Relaxed structures from a DFT study of one N2 molecule in porous organosilicate glass (SiCOH) with two methyl groups to three Si (modelled as Si27C18O45H54)

They can include metastable forms, forms that only their symmetry keeps from distorting, and reference structures, such as a clean host or a free molecule. Many lattices were held, and may come from another functional. Learned potentials proposed many of the starting structures, and made any amorphous part.

A cell of the film with one added N2 (18 C, 54 H, 2 N, 45 O and 27 Si atoms), relaxed in r2SCAN+rVV10:
146
Lattice="13.1147 -0.3886 -0.0922 -0.3884 13.3201 0.3641 -0.1153 0.3827 12.5071" pbc="T T T"
O 9.868 -0.203 -0.031
H 10.956 4.147 0.047
C 11.557 3.235 0.123
O 3.136 1.039 0.168
N 12.34 7.226 0.257
H 11.368 9.833 0.297
C 10.441 10.415 0.279
Si 10.824 12.211 0.421
Si 8.375 -0.201 0.616
O 0.869 5.013 0.726
Si 2.039 11.05 0.681
O 8.024 1.306 1.118
H 9.81 10.073 1.107
H 11.509 2.883 1.159
Si 2.305 5.636 1.157
N 11.778 7.118 1.211
O 1.698 9.608 1.298
Si 3.127 0.367 1.63
H 6.332 3.803 1.606
H 8.012 4.37 1.58
H 3.513 3.582 1.729
O 2.475 12.089 1.848
O 11.591 12.524 1.827
O 1.99 7.041 1.893
C 7.271 3.821 2.169
O 4.565 0.604 2.311
C 3.217 4.49 2.268
H 4.509 8.748 2.341
O 8.005 12.118 2.267
H 6.798 9.329 2.374
O 1.992 1.071 2.538
Si 7.854 2.115 2.517
Si 2.086 8.541 2.463
H 4.124 4.954 2.669
H 2.581 4.183 3.105
H 7.1 4.375 3.098
C 3.764 8.882 3.132
O 12.653 10.539 3.182
O 9.274 2.12 3.305
C 7.228 9.619 3.337
Si 11.853 11.947 3.307
H 8.257 9.244 3.372
Si 5.584 0.256 3.516
O 6.792 1.323 3.477
H 3.855 9.909 3.504
Si 7.256 11.444 3.546
O 0.931 8.686 3.602
O 5.749 12.067 3.659
H 4.017 8.197 3.948
Si 1.233 1.09 3.963
H 11.248 6.25 4.051
H 6.659 9.127 4.129
O 10.477 11.678 4.096
O 0.687 2.573 4.308
Si 0.225 9.932 4.349
O -0.408 13.396 4.27
Si 9.862 2.004 4.819
O 11.29 2.77 4.824
H 9.839 7 4.828
O 4.855 0.38 4.945
O 8.029 11.847 4.919
C 10.79 6.488 5.015
O 2.236 0.644 5.14
H 2.752 6.127 5.062
O 10.123 0.45 5.208
O 1.345 10.784 5.155
O 12.228 8.948 5.263
Si 12.803 2.726 5.402
Si 9.565 12.173 5.355
H 10.581 5.542 5.523
H 8.532 3.825 5.802
O 0.094 4.647 5.824
Si 3.582 0.227 5.937
H 7.739 2.254 6.02
C 8.706 2.769 6.034
Si 11.906 7.543 6.021
H 3.042 4.701 6.06
C 2.679 5.735 6.083
H 2.438 8.4 6.293
O 0.22 7.198 6.421
H 3.947 9.262 6.638
Si 2.003 10.762 6.643
H 12.724 0.626 6.709
Si 0.928 5.752 6.657
H 3.344 6.314 6.728
H 9.9 10.215 6.797
O 3.055 11.992 6.753
C 12.94 1.679 6.916
C 2.893 9.171 6.92
C 10.03 11.296 6.899
H 9.109 2.71 7.05
H 11.084 11.477 7.138
H 3.836 2.337 7.183
C 3.82 1.271 7.428
H 0.832 2.125 7.436
O 11.204 7.932 7.435
H 12.239 2.021 7.686
O 0.772 10.985 7.691
H 9.427 11.644 7.745
H 4.768 1.027 7.919
H 2.832 8.829 7.957
H 3.013 1.098 8.15
O 0.861 5.411 8.252
H 4.747 10.17 8.883
H 4.63 7.266 9.02
Si 11.514 7.977 9.031
Si 0.469 10.77 9.263
O 12.264 6.598 9.445
O 12.49 9.226 9.377
H 4.333 5.584 9.478
H 4.61 11.812 9.519
H 2.561 3.557 9.61
H 9.395 9.039 9.613
Si 0.477 6.085 9.676
H 9.279 7.275 9.721
C 4.681 10.757 9.803
C 4.509 6.588 9.872
C 9.923 8.134 9.932
O -0.113 12.147 9.89
H 3.975 2.57 10.037
O 1.851 10.375 9.988
O 1.703 7.019 10.175
C 3.135 3.14 10.444
H 5.455 6.576 10.423
H 5.611 10.619 10.361
O 1.382 0.902 10.661
O 0.182 4.887 10.706
Si 3.236 10.261 10.823
Si 3.129 7.162 10.95
H 7 0.303 11.018
H 3.541 3.969 11.034
H 10.076 8.192 11.013
O 3.367 8.724 11.336
Si 0.009 12.965 11.278
Si 2.083 2.097 11.524
O 11.671 13.067 11.695
H 9.807 10.583 11.846
H 6.884 11.948 11.882
H 10.985 2.851 11.997
O 3.137 11.251 12.12
Si 0.064 4.317 12.23
C 6.633 12.95 12.245
O 0.925 2.939 12.277
O 3.085 6.296 12.324
O 0.611 11.991 12.43
H 5.624 12.911 12.669

A cell of the film with one added N2 (18 C, 54 H, 2 N, 45 O and 27 Si atoms), relaxed in r2SCAN+rVV10:
146
Lattice="13.1147 -0.3886 -0.0922 -0.3884 13.3201 0.3641 -0.1153 0.3827 12.5071" pbc="T T T"
O 9.861 -0.254 -0.047
C 11.534 3.198 0.015
O 3.124 1.03 0.16
C 10.495 10.386 0.332
H 11.423 9.809 0.401
Si 10.837 12.194 0.437
Si 8.371 -0.223 0.603
O 0.798 5.05 0.668
Si 2.048 11.059 0.681
H 11.463 2.833 1.045
O 8.054 1.286 1.121
Si 2.235 5.647 1.136
H 9.835 10.068 1.147
O 1.679 9.62 1.287
Si 3.122 0.371 1.627
H 6.442 3.838 1.63
H 8.141 4.342 1.601
H 3.412 3.578 1.713
O 11.583 12.556 1.843
O 1.921 7.049 1.875
O 2.488 12.089 1.854
C 7.382 3.818 2.19
O 7.983 12.078 2.241
O 4.557 0.63 2.308
C 3.12 4.486 2.253
H 4.477 8.704 2.308
Si 2.05 8.544 2.448
H 6.77 9.297 2.44
O 1.979 1.066 2.533
Si 7.899 2.088 2.525
H 4.028 4.941 2.662
H 2.475 4.181 3.083
H 7.234 4.372 3.123
C 3.741 8.856 3.104
O 12.639 10.568 3.195
O 9.31 2.025 3.328
Si 11.842 11.977 3.324
H 8.232 9.24 3.434
C 7.204 9.617 3.391
Si 5.582 0.273 3.505
O 6.795 1.332 3.464
H 3.854 9.882 3.471
Si 7.236 11.447 3.542
O 0.911 8.708 3.599
O 5.732 12.08 3.639
H 3.988 8.171 3.922
Si 1.238 1.095 3.966
H 11.251 6.295 4.018
O 10.462 11.716 4.108
H 6.636 9.152 4.201
O 0.709 2.583 4.313
O -0.417 13.418 4.29
Si 0.217 9.956 4.352
O 11.305 2.732 4.846
H 9.837 7.02 4.813
O 4.866 0.4 4.94
Si 9.875 1.972 4.854
O 8.007 11.89 4.905
H 2.753 6.149 5.006
C 10.792 6.513 4.988
O 2.246 0.639 5.135
O 1.346 10.799 5.153
O 10.117 0.431 5.313
O 12.219 8.976 5.269
Si 12.824 2.736 5.405
Si 9.542 12.167 5.375
H 10.593 5.555 5.478
H 8.516 3.832 5.714
O 0.087 4.673 5.781
Si 3.595 0.231 5.931
H 7.749 2.268 6.043
C 8.707 2.797 6.018
H 3.04 4.715 5.993
C 2.682 5.751 6.024
Si 11.907 7.558 6.007
H 2.423 8.409 6.293
O 0.226 7.218 6.388
Si 0.936 5.771 6.61
H 3.938 9.258 6.638
Si 2.011 10.776 6.638
H 3.353 6.322 6.67
H 9.894 10.129 6.692
O 3.08 11.992 6.737
H 12.762 0.673 6.769
C 2.883 9.176 6.919
C 9.966 11.205 6.879
C -0.117 2.118 7.034
H 9.114 2.817 7.034
H 3.831 2.336 7.19
H 10.996 11.413 7.192
C 3.826 1.268 7.428
H 0.904 2.174 7.428
O 11.208 7.92 7.429
H 12.326 2.102 7.722
O 0.787 11.023 7.689
H 9.299 11.459 7.708
H 4.778 1.03 7.915
H 2.82 8.834 7.957
H 3.023 1.083 8.15
O 0.879 5.422 8.202
H 4.746 10.173 8.881
Si 11.536 7.975 9.021
N 10.031 1.105 9.138
H 4.676 7.264 9.054
N 9.54 0.111 9.225
Si 0.479 10.788 9.257
O 12.289 6.597 9.432
O 12.519 9.223 9.352
H 4.383 5.582 9.517
H 4.65 11.808 9.542
H 2.588 3.558 9.603
Si 0.499 6.076 9.635
H 9.299 7.3 9.738
H 9.45 9.064 9.68
C 4.697 10.748 9.81
C 4.542 6.591 9.908
O -0.126 12.151 9.892
H 3.99 2.559 10.042
C 9.966 8.139 9.956
O 1.862 10.406 9.988
O 1.728 7.004 10.138
C 3.152 3.137 10.442
H 5.626 10.58 10.362
H 5.475 6.591 10.48
O 1.367 0.923 10.646
O 0.206 4.86 10.644
Si 3.243 10.267 10.824
Si 3.132 7.161 10.948
H 6.975 0.363 11.025
H 3.561 3.963 11.033
H 10.15 8.158 11.034
O 3.352 8.726 11.33
Si 0.01 12.977 11.276
Si 2.083 2.105 11.516
O 11.673 13.063 11.707
H 6.858 11.99 11.819
H 10.998 2.811 11.866
H 9.891 10.524 11.89
O 3.152 11.249 12.128
Si 0.048 4.318 12.176
C 6.615 12.977 12.225
O 0.938 2.961 12.274
O 3.051 6.303 12.325
H 10.801 4.481 12.436
O 0.632 12.016 12.425
H 5.61 12.927 12.66

A cell of the film with one added N2 (18 C, 54 H, 2 N, 45 O and 27 Si atoms), relaxed in r2SCAN+rVV10:
146
Lattice="13.1147 -0.3886 -0.0922 -0.3884 13.3201 0.3641 -0.1153 0.3827 12.5071" pbc="T T T"
O 9.883 -0.24 0.001
O 3.123 1.015 0.184
C 10.496 10.394 0.342
H 11.421 9.81 0.398
Si 10.856 12.201 0.432
Si 8.375 -0.222 0.607
O 0.769 5.041 0.678
Si 2.013 11.059 0.709
H 11.433 2.829 1.02
O 8.036 1.282 1.126
Si 2.197 5.638 1.169
H 9.848 10.087 1.17
O 1.623 9.621 1.307
H 7.893 4.343 1.53
H 6.237 3.716 1.614
Si 3.127 0.359 1.653
H 3.354 3.572 1.787
O 11.657 12.55 1.812
O 1.867 7.048 1.887
O 2.445 12.085 1.889
C 7.19 3.779 2.15
H 4.465 8.676 2.176
O 7.944 12.072 2.237
O 4.58 0.575 2.311
C 3.064 4.489 2.311
Si 2.048 8.543 2.448
Si 7.839 2.101 2.515
H 6.745 9.273 2.464
O 2.018 1.09 2.571
H 3.972 4.946 2.72
C 3.775 8.835 3.012
H 2.411 4.201 3.141
H 7.023 4.342 3.074
O 12.699 10.574 3.204
O 9.259 2.167 3.3
Si 11.89 11.977 3.3
H 8.247 9.22 3.401
C 7.217 9.594 3.396
H 3.918 9.859 3.375
Si 5.582 0.236 3.534
O 6.807 1.283 3.487
Si 7.244 11.423 3.555
O 0.975 8.725 3.658
O 5.737 12.038 3.714
H 4.057 8.146 3.815
Si 1.242 1.121 3.985
H 11.299 6.354 4.024
O 10.49 11.709 4.048
H 6.682 9.128 4.229
O 0.686 2.605 4.309
O -0.399 13.426 4.286
Si 0.269 9.981 4.385
Si 9.861 2.036 4.807
O 11.285 2.812 4.812
H 9.88 7.075 4.812
O 8.06 11.861 4.893
O 4.842 0.393 4.953
H 2.75 6.199 5.008
C 10.83 6.562 4.992
O 10.137 0.478 5.171
O 2.228 0.687 5.18
O 1.386 10.842 5.186
O 12.265 9.012 5.301
Si 9.594 12.199 5.318
Si 12.798 2.776 5.391
H 10.622 5.598 5.466
H 8.553 3.843 5.842
O 0.095 4.702 5.785
Si 3.581 0.28 5.969
H 7.735 2.278 6.001
C 8.709 2.777 6.039
H 3.055 4.744 5.959
C 2.693 5.777 6.018
Si 11.938 7.593 6.032
H 2.536 8.455 6.276
O 0.25 7.243 6.425
Si 0.953 5.789 6.62
H 4.025 9.354 6.619
H 12.713 0.696 6.727
H 3.369 6.338 6.669
Si 2.041 10.797 6.676
H 9.915 10.256 6.79
O 3.048 12.06 6.833
C 12.927 1.752 6.921
C 2.977 9.227 6.911
C 10.098 11.332 6.857
H 11.173 11.467 7.025
H 9.099 2.675 7.057
H 3.844 2.424 7.154
C 3.838 1.364 7.428
H 0.817 2.204 7.447
N 6.473 11.941 7.421
O 11.226 7.949 7.451
H 12.222 2.105 7.682
O 0.797 10.949 7.718
H 9.571 11.725 7.732
N 6.753 12.963 7.756
H 4.791 1.141 7.919
H 2.94 8.865 7.943
H 3.037 1.205 8.159
O 0.909 5.419 8.209
H 4.748 10.159 8.948
Si 11.543 7.966 9.046
H 4.708 7.271 9.132
Si 0.483 10.762 9.29
O 12.317 6.592 9.432
O 12.494 9.228 9.415
H 2.62 3.574 9.647
H 4.424 5.584 9.581
Si 0.523 6.067 9.644
H 4.611 11.791 9.606
H 9.414 8.979 9.702
H 9.33 7.211 9.762
C 4.682 10.732 9.876
O -0.089 12.156 9.885
C 4.568 6.592 9.98
C 9.966 8.074 9.978
O 1.855 10.367 10.035
H 4.014 2.566 10.09
O 1.749 6.988 10.165
H 5.612 10.586 10.433
C 3.173 3.14 10.487
O 0.221 4.846 10.646
H 5.493 6.598 10.566
O 1.373 0.932 10.656
Si 3.23 10.242 10.884
H 7.064 0.359 10.982
Si 3.137 7.145 11.001
H 3.576 3.958 11.094
H 10.15 8.102 11.056
Si 0.012 12.985 11.269
O 3.342 8.708 11.404
Si 2.09 2.102 11.541
O 11.663 13.062 11.677
H 10.999 2.786 11.842
H 6.918 11.987 11.798
H 9.874 10.527 11.911
Si 0.042 4.305 12.177
O 3.131 11.24 12.175
C 6.664 12.978 12.186
O 0.941 2.955 12.297
H 10.789 4.462 12.388
O 3.038 6.279 12.372
O 0.616 12.028 12.432
C 11.406 3.564 12.494
H 5.642 12.935 12.58

A cell of the film with one added N2 (18 C, 54 H, 2 N, 45 O and 27 Si atoms), relaxed in r2SCAN+rVV10:
146
Lattice="13.1147 -0.3886 -0.0922 -0.3884 13.3201 0.3641 -0.1153 0.3827 12.5071" pbc="T T T"
O 9.91 -0.127 -0.034
O 3.221 1.044 0.206
H 11.455 9.918 0.29
O 1.015 5.259 0.427
Si 10.871 12.298 0.45
Si 8.416 -0.157 0.607
Si 2.113 11.133 0.739
H 11.657 2.994 0.79
H 9.809 10.128 0.911
Si 2.456 5.761 0.997
O 8.047 1.318 1.183
O 1.746 9.674 1.293
H 3.587 3.633 1.444
Si 3.133 0.424 1.688
H 6.282 3.755 1.668
H 7.942 4.375 1.667
O 2.175 7.111 1.835
O 2.516 12.136 1.949
O 11.545 12.547 1.912
C 3.241 4.476 2.051
C 7.212 3.8 2.243
H 6.762 9.32 2.202
O 8.058 12.092 2.203
O 4.524 0.703 2.444
O 1.927 1.126 2.507
Si 2.066 8.586 2.461
Si 7.846 2.111 2.586
H 4.101 4.877 2.596
N 11.773 5.462 2.606
H 4.438 9.117 2.606
H 2.522 4.084 2.778
N 12.727 5.131 3.07
H 7.011 4.34 3.173
H 8.216 9.192 3.205
C 7.192 9.583 3.173
O 12.544 10.464 3.164
C 3.623 9.032 3.332
O 9.261 2.159 3.382
O 0.775 8.578 3.449
Si 7.242 11.401 3.431
Si 11.827 11.906 3.36
Si 5.604 0.214 3.541
O 6.816 1.277 3.546
O 5.746 12.057 3.493
H 3.547 9.993 3.85
Si 1.241 1.045 3.971
H 6.612 9.08 3.952
H 3.905 8.262 4.057
O 10.472 11.67 4.192
Si -0.021 9.716 4.269
O -0.348 13.288 4.309
O 0.654 2.485 4.413
H 2.217 6.031 4.441
H 10.329 5.858 4.778
O 7.964 11.754 4.845
Si 9.796 1.967 4.907
O 11.849 8.633 4.938
O 4.947 0.183 5.011
O 11.261 2.653 4.958
O 2.337 0.59 5.056
O 9.961 0.393 5.266
O 1.001 10.432 5.293
Si 9.458 12.118 5.381
Si 12.764 2.527 5.548
H 2.919 4.777 5.471
C 2.444 5.764 5.478
C 10.239 6.392 5.727
H 9.318 6.984 5.704
H 8.495 3.813 5.882
H 3.164 6.484 5.875
H 7.668 2.257 6.082
C 8.644 2.753 6.112
O 0.05 4.394 6.146
Si 11.692 7.467 6.064
O -0.028 7.022 6.183
Si 3.204 13.322 6.253
H 3.306 8.712 6.369
H 10.144 5.644 6.521
Si 0.9 5.722 6.474
O 2.961 11.734 6.489
H 12.714 0.295 6.617
Si 1.81 10.606 6.679
H 9.741 10.151 6.822
C 12.879 1.327 6.943
C 9.825 11.234 6.947
H 9.03 2.681 7.134
C 2.653 9.049 7.18
H 3.787 1.974 7.329
H 10.846 11.445 7.284
H 1.944 8.25 7.406
C 3.778 0.89 7.486
H 0.751 1.761 7.51
O 11.491 8.225 7.488
H 12.135 1.556 7.715
H 9.136 11.548 7.737
O 0.718 11.107 7.784
H 4.721 0.616 7.969
O 1.263 5.723 8.064
H 3.272 9.208 8.065
H 2.96 0.656 8.175
H 4.706 10.814 8.795
H 4.771 7.378 8.878
Si 11.734 8.061 9.085
O 12.492 6.645 9.33
Si 0.531 10.91 9.376
H 4.53 5.728 9.462
Si 0.768 6.219 9.52
H 2.909 3.496 9.57
O 12.679 9.275 9.602
H 9.531 7.205 9.706
H 9.56 8.976 9.727
C 4.699 6.761 9.779
C 4.796 11.097 9.849
H 4.854 12.188 9.897
H 4.216 2.385 10.031
C 10.132 8.077 9.98
O 1.983 10.661 10.025
O -0.133 12.254 9.986
O 1.893 7.197 10.142
H 5.739 10.696 10.229
H 5.663 6.803 10.296
C 3.438 3.049 10.418
O 0.528 4.912 10.431
O 1.476 0.998 10.672
Si 3.372 10.489 10.842
Si 3.34 7.354 10.87
H 7.06 0.461 11.015
H 3.926 3.854 10.98
H 10.281 8.063 11.063
O 3.556 8.924 11.23
Si 0.08 13.094 11.352
Si 2.274 2.148 11.512
H 11.262 2.968 11.603
H 10.021 10.713 11.686
H 6.937 12.08 11.785
O 11.779 13.247 11.814
Si 0.301 4.464 11.986
O 1.193 3.126 12.213
H 11.041 4.641 12.159
O 3.329 6.492 12.248
O 3.246 11.372 12.212
C 6.683 13.059 12.203
C 11.655 3.742 12.271
O 0.706 12.115 12.483
H 5.67 12.996 12.614
C 10.42 10.887 12.69

A cell of the film with one added N2 (18 C, 54 H, 2 N, 45 O and 27 Si atoms), relaxed in r2SCAN+rVV10:
146
Lattice="13.1147 -0.3886 -0.0922 -0.3884 13.3201 0.3641 -0.1153 0.3827 12.5071" pbc="T T T"
C 11.537 3.223 0.045
O 3.118 1.021 0.173
O 9.45 13.026 0.331
H 11.413 9.778 0.428
C 10.483 10.351 0.356
Si 10.819 12.162 0.442
O 0.816 5.049 0.683
Si 2.041 11.045 0.687
Si 7.967 13.075 0.994
O 8.041 1.279 1.105
H 11.468 2.873 1.081
Si 2.254 5.639 1.155
H 9.828 10.04 1.178
O 1.68 9.604 1.294
Si 3.13 0.353 1.637
H 6.376 3.805 1.596
H 8.062 4.353 1.556
H 3.421 3.561 1.717
O 11.575 12.53 1.841
O 1.943 7.037 1.904
O 2.484 12.074 1.86
C 7.32 3.813 2.151
O 4.575 0.596 2.303
C 3.137 4.468 2.262
H 4.487 8.711 2.308
O 7.977 12.1 2.302
Si 7.881 2.099 2.499
Si 2.064 8.538 2.463
H 6.756 9.312 2.476
O 2.001 1.053 2.555
H 4.05 4.916 2.669
H 2.494 4.163 3.094
H 7.161 4.367 3.082
C 3.755 8.864 3.108
O 12.656 10.559 3.202
O 9.302 2.083 3.287
Si 11.844 11.96 3.323
C 7.202 9.621 3.425
Si 5.585 0.28 3.526
O 6.804 1.331 3.462
H 8.23 9.242 3.455
H 3.864 9.893 3.468
O 0.926 8.702 3.615
Si 7.24 11.449 3.599
O 5.736 12.08 3.721
H 4.011 8.185 3.928
Si 1.238 1.082 3.976
H 11.31 6.324 3.977
O 10.471 11.681 4.115
H 6.641 9.149 4.236
O 12.689 13.029 4.188
O 0.722 2.576 4.323
Si 0.236 9.954 4.365
Si 9.886 2.002 4.803
O 11.315 2.766 4.796
H 9.874 7.019 4.757
O 4.852 0.463 4.947
C 10.829 6.517 4.941
H 2.751 6.132 5.01
O 8.03 11.868 4.959
O 10.143 0.457 5.232
O 2.224 0.611 5.157
O 1.369 10.802 5.155
O 12.246 8.979 5.293
Si 12.818 2.731 5.398
H 10.629 5.547 5.405
Si 9.572 12.181 5.381
H 8.549 3.844 5.73
O 0.097 4.656 5.812
Si 3.59 0.236 5.94
H 7.762 2.278 5.99
C 8.726 2.796 5.994
H 3.049 4.708 6.007
C 2.688 5.743 6.032
Si 11.917 7.549 6.003
H 2.435 8.406 6.296
O 0.23 7.206 6.405
Si 0.946 5.762 6.63
H 3.959 9.246 6.624
Si 2.045 10.778 6.635
H 12.737 0.637 6.713
H 3.364 6.321 6.667
O 3.127 11.986 6.718
H 9.91 10.224 6.824
C 12.935 1.694 6.92
C 2.906 9.172 6.915
C 10.046 11.305 6.922
H 9.124 2.77 7.014
N 5.981 4.71 7.029
H 11.104 11.481 7.149
H 3.708 2.331 7.224
O 11.187 7.888 7.416
C 3.777 1.263 7.45
H 0.817 2.154 7.462
H 12.213 2.03 7.672
O 0.833 11.044 7.694
H 9.456 11.658 7.774
H 4.745 1.085 7.93
N 6.039 3.998 7.881
H 2.85 8.835 7.955
H 2.99 1.02 8.173
O 0.902 5.423 8.225
H 4.75 10.173 8.887
H 4.653 7.214 9.04
Si 11.535 7.967 9.004
Si 0.49 10.781 9.25
O 12.516 9.223 9.3
O 12.294 6.597 9.429
H 4.328 5.548 9.535
H 4.596 11.818 9.51
H 2.574 3.547 9.617
Si 0.505 6.08 9.653
H 9.45 9.054 9.68
H 9.315 7.289 9.767
C 4.679 10.766 9.802
C 4.521 6.557 9.907
O -0.115 12.137 9.897
H 3.975 2.544 10.049
C 9.979 8.137 9.959
O 1.852 10.368 10.003
O 1.722 7.013 10.174
H 5.612 10.644 10.359
C 3.139 3.122 10.453
H 5.466 6.539 10.459
O 1.345 0.913 10.67
O 0.204 4.864 10.662
Si 3.242 10.259 10.828
H 6.971 0.232 11.037
H 3.553 3.945 11.046
Si 3.138 7.158 10.964
H 10.184 8.173 11.033
O 3.383 8.722 11.335
Si -0.003 12.957 11.286
Si 2.071 2.093 11.533
O 11.649 13.024 11.705
H 10.988 2.832 11.91
H 9.875 10.474 11.92
H 6.805 11.886 11.954
O 3.142 11.243 12.13
Si 0.053 4.322 12.194
O 0.933 2.958 12.291
O 3.069 6.306 12.346
C 6.589 12.907 12.285
O 0.62 11.999 12.437
H 10.817 4.513 12.458
H 5.583 12.913 12.717

A cell of the film with one added N2 (18 C, 54 H, 2 N, 45 O and 27 Si atoms), relaxed in r2SCAN+rVV10:
146
Lattice="13.1147 -0.3886 -0.0922 -0.3884 13.3201 0.3641 -0.1153 0.3827 12.5071" pbc="T T T"
C 11.526 3.185 0.05
O 3.118 1.026 0.161
C 10.509 10.351 0.35
O 9.454 13.016 0.317
H 11.445 9.785 0.42
Si 10.829 12.164 0.435
O 0.788 5.044 0.685
Si 2.042 11.054 0.682
Si 7.973 13.056 0.984
O 8.041 1.259 1.091
H 11.467 2.824 1.083
Si 2.226 5.64 1.15
H 9.859 10.034 1.172
O 1.672 9.616 1.292
H 8.054 4.315 1.435
H 6.366 3.784 1.529
Si 3.13 0.363 1.627
H 3.4 3.571 1.73
O 11.577 12.541 1.838
O 1.913 7.045 1.884
O 2.489 12.082 1.854
C 7.318 3.808 2.067
O 4.573 0.612 2.295
C 3.114 4.482 2.267
H 4.48 8.689 2.286
O 7.995 12.086 2.295
O 1.998 1.061 2.543
Si 7.879 2.106 2.467
Si 2.054 8.542 2.451
H 6.742 9.319 2.469
H 4.027 4.937 2.668
H 7.182 4.404 2.975
H 2.474 4.184 3.104
C 3.752 8.849 3.089
O 12.66 10.568 3.195
O 9.297 2.113 3.261
Si 11.848 11.968 3.318
O 6.804 1.353 3.445
C 7.186 9.622 3.421
H 3.873 9.877 3.45
Si 5.59 0.294 3.511
H 8.21 9.232 3.454
O 0.927 8.71 3.613
Si 7.243 11.45 3.591
O 5.745 12.096 3.697
H 4.004 8.167 3.908
Si 1.24 1.094 3.967
H 11.312 6.336 3.969
O 10.475 11.688 4.111
H 6.617 9.154 4.229
O 0.715 2.586 4.309
O -0.419 13.423 4.278
Si 0.239 9.965 4.36
H 9.879 7.038 4.75
Si 9.879 2.023 4.778
O 11.309 2.786 4.78
O 4.862 0.464 4.936
C 10.832 6.532 4.933
O 8.031 11.868 4.952
O 2.234 0.633 5.146
H 2.775 6.14 5.05
O 1.371 10.814 5.149
O 10.133 0.477 5.2
O 12.249 8.992 5.289
Si 12.813 2.746 5.382
H 10.628 5.563 5.399
Si 9.571 12.197 5.37
H 8.542 3.862 5.725
O 0.102 4.669 5.796
Si 3.598 0.249 5.929
H 7.75 2.294 5.956
C 8.716 2.809 5.972
H 3.053 4.713 6.048
Si 11.919 7.562 5.996
C 2.692 5.748 6.069
H 2.434 8.418 6.293
O 0.231 7.217 6.402
Si 0.939 5.77 6.634
H 3.961 9.255 6.618
Si 2.045 10.79 6.63
H 12.716 0.656 6.703
H 3.357 6.323 6.719
O 3.122 12.001 6.715
H 9.911 10.258 6.836
C 12.928 1.711 6.906
C 2.908 9.184 6.91
C 10.05 11.34 6.921
H 9.108 2.764 6.993
H 11.109 11.517 7.142
H 3.762 2.347 7.209
C 3.798 1.277 7.437
H 0.814 2.161 7.44
O 11.184 7.901 7.406
H 12.216 2.057 7.664
N 6.204 4.405 7.738
O 0.83 11.047 7.688
H 9.463 11.704 7.771
H 4.757 1.071 7.925
H 2.852 8.849 7.95
H 3 1.056 8.155
O 0.864 5.425 8.227
N 6.381 3.633 8.518
H 4.743 10.152 8.886
Si 11.519 7.981 8.996
H 4.649 7.252 9.06
Si 0.486 10.785 9.244
O 12.511 9.228 9.297
O 12.261 6.604 9.433
H 4.263 5.578 9.474
H 4.62 11.795 9.523
H 2.578 3.554 9.607
Si 0.47 6.084 9.655
H 9.275 7.331 9.711
H 9.442 9.094 9.654
C 4.682 10.739 9.807
C 4.486 6.561 9.895
C 9.95 8.164 9.93
O -0.116 12.143 9.891
H 3.975 2.544 10.039
O 1.849 10.375 9.997
O 1.688 7.017 10.174
C 3.143 3.128 10.443
H 5.612 10.594 10.364
H 5.422 6.488 10.457
O 1.35 0.923 10.654
O 0.169 4.868 10.664
Si 3.235 10.253 10.828
H 6.963 0.207 11.035
H 3.563 3.949 11.033
Si 3.107 7.156 10.961
H 10.134 8.181 11.008
O 3.354 8.717 11.344
Si 0.002 12.968 11.276
Si 2.073 2.101 11.521
O 11.656 13.037 11.7
H 10.986 2.794 11.91
H 9.903 10.472 11.914
H 6.822 11.861 11.941
O 3.143 11.243 12.126
Si 0.034 4.315 12.194
O 0.934 2.964 12.28
O 3.04 6.294 12.337
C 6.594 12.877 12.279
O 0.626 12.014 12.429
H 10.789 4.465 12.476
H 5.589 12.868 12.716
